Relaxed crystal structures

Zn7Mo6O24 (P-1), relaxed in r2SCAN+U:
{"group": "P-1", "cell": {"a": 6.99, "b": 8.171, "c": 9.907, "alpha": 103.95, "beta": 105.17, "gamma": 100.94}, "sites": [["Zn", "1a", 0, 0, 0], ["Zn", "2i", 0.0424, 0.6966, 0.5091], ["Zn", "2i", 0.2673, 0.7769, 0.2766], ["Zn", "2i", 0.3854, 0.4517, 0.1057], ["Mo", "2i", 0.0971, 0.5935, 0.8418], ["Mo", "2i", 0.227, 0.149, 0.7726], ["Mo", "2i", 0.4088, 0.226, 0.3849], ["O", "2i", 0.0182, 0.2213, 0.6783], ["O", "2i", 0.0599, 0.55, 0.6454], ["O", "2i", 0.1121, 0.8086, 0.9502], ["O", "2i", 0.1477, 0.536, 0.1484], ["O", "2i", 0.1767, 0.9269, 0.6841], ["O", "2i", 0.229, 0.1772, 0.9578], ["O", "2i", 0.2408, 0.2795, 0.4792], ["O", "2i", 0.2862, 0.0113, 0.2588], ["O", "2i", 0.3312, 0.5233, 0.9155], ["O", "2i", 0.3502, 0.7613, 0.4839], ["O", "2i", 0.4459, 0.3688, 0.2825], ["O", "2i", 0.4703, 0.253, 0.7673]]}

Mo2Si2O7 (C2/m), relaxed in r2SCAN+U:
{"group": "C2/m", "cell": {"a": 6.605, "b": 8.596, "c": 4.653, "beta": 100.79}, "sites": [["Mo", "4g", 0, 0.3138, 0], ["Si", "4i", 0.2211, 0, 0.4101], ["O", "2c", 0, 0, 0.5], ["O", "4i", 0.3798, 0, 0.7245], ["O", "8j", 0.2396, 0.1573, 0.2212]]}

Mo2Si2O7 (C2/m), relaxed in r2SCANh:
{"group": "C2/m", "cell": {"a": 6.569, "b": 8.423, "c": 4.697, "beta": 100.49}, "sites": [["Mo", "4g", 0, 0.3167, 0], ["Si", "4i", 0.2207, 0, 0.4085], ["O", "2c", 0, 0, 0.5], ["O", "4i", 0.3788, 0, 0.7187], ["O", "8j", 0.2393, 0.159, 0.2186]]}

Al3MoO6 (Ia-3), relaxed in r2SCAN+U:
{"group": "Ia-3", "cell": {"a": 9.2}, "sites": [["Mo", "8b", 0.25, 0.25, 0.25], ["Al", "24d", 0.9859, 0, 0.25], ["O", "48e", 0.4105, 0.1401, 0.3722]]}

Al3MoO6 (R-3), relaxed in r2SCAN+U:
{"group": "R-3", "cell": {"a": 4.94, "c": 26.734}, "sites": [["Mo", "6c", 0, 0, 0.0736], ["Al", "6c", 0, 0, 0.1766], ["Al", "6c", 0, 0, 0.3252], ["Al", "6c", 0, 0, 0.4263], ["O", "18f", 0.6786, 0.9975, 0.1271], ["O", "18f", 0.2731, 0.9661, 0.3742]]}

Al3MoO6 (Pna21), relaxed in r2SCAN+U:
{"group": "Pna2_1", "cell": {"a": 5.143, "b": 8.515, "c": 9.252}, "sites": [["Mo", "4a", 0.6372, 0.4786, 0], ["Al", "4a", 0.6569, 0.8374, 0.0017], ["Al", "4a", 0.1299, 0.3432, 0.7876], ["Al", "4a", 0.8577, 0.6555, 0.6996], ["O", "4a", 0.3351, 0.8315, 0.8912], ["O", "4a", 0.0156, 0.4811, 0.6377], ["O", "4a", 0.5412, 0.6844, 0.6407], ["O", "4a", 0.4789, 0.6824, 0.1108], ["O", "4a", 0.814, 0.3157, 0.8608], ["O", "4a", 0.2804, 0.4999, 0.8929]]}

Mo2Si2O7 (P21/c), relaxed in r2SCAN+U:
{"group": "P2_1/c", "cell": {"a": 4.617, "b": 10.358, "c": 5.399, "beta": 96.2}, "sites": [["Mo", "4e", 0.9019, 0.3433, 0.0782], ["Si", "4e", 0.3614, 0.3884, 0.6515], ["O", "2b", 0.5, 0.5, 0.5], ["O", "4e", 0.2093, 0.4523, 0.8818], ["O", "4e", 0.1115, 0.3214, 0.4578], ["O", "4e", 0.6255, 0.2914, 0.7546]]}

Mo2Si2O7 (P21/c), relaxed in r2SCAN+U:
{"group": "P2_1/c", "cell": {"a": 6.555, "b": 8.23, "c": 9.41, "beta": 101.64}, "sites": [["Mo", "4e", 0.1487, 0.1233, 0.4698], ["Mo", "4e", 0.3105, 0.3818, 0.6819], ["Si", "4e", 0.3508, 0.7462, 0.5346], ["Si", "4e", 0.1893, 0.0074, 0.8216], ["O", "4e", 0.6225, 0.1304, 0.1115], ["O", "4e", 0.4436, 0.1411, 0.4112], ["O", "4e", 0.1641, 0.3808, 0.4589], ["O", "4e", 0.2589, 0.3816, 0.1975], ["O", "4e", 0.6834, 0.375, 0.3417], ["O", "4e", 0.0202, 0.096, 0.2441], ["O", "4e", 0.8462, 0.3681, 0.0152]]}

Mo2Si2O7 (Fdd2), relaxed in r2SCAN+U:
{"group": "Fdd2", "cell": {"a": 20.893, "b": 7.309, "c": 6.759}, "sites": [["Mo", "16b", 0.1727, 0.3331, 0.75], ["Si", "16b", 0.1931, 0.387, 0.2544], ["O", "16b", 0.2268, 0.5866, 0.2879], ["O", "16b", 0.1534, 0.4024, 0.0464], ["O", "16b", 0.1539, 0.3012, 0.4416], ["O", "8a", 0.25, 0.25, 0.1997]]}
